Relaxed crystal structures

RbWF7 (R3m), relaxed in HSE06:
{"group": "R3m", "cell": {"a": 6.694, "c": 15.553}, "sites": [["Rb", "3a", 0, 0, 0.4956], ["W", "3a", 0, 0, 0.001], ["F", "3a", 0, 0, 0.1214], ["F", "9b", 0.157, 0.314, 0.0308], ["F", "9b", 0.8769, 0.7538, 0.921]]}

RbBa2F5 (R3m), relaxed in HSE06:
{"group": "R3m", "cell": {"a": 4.394, "c": 30.674}, "sites": [["Ba", "3a", 0, 0, 0], ["Ba", "3a", 0, 0, 0.7837], ["Rb", "3a", 0, 0, 0.5606], ["F", "3a", 0, 0, 0.6902], ["F", "3a", 0, 0, 0.0821], ["F", "3a", 0, 0, 0.4706], ["F", "3a", 0, 0, 0.8689], ["F", "3a", 0, 0, 0.2984]]}
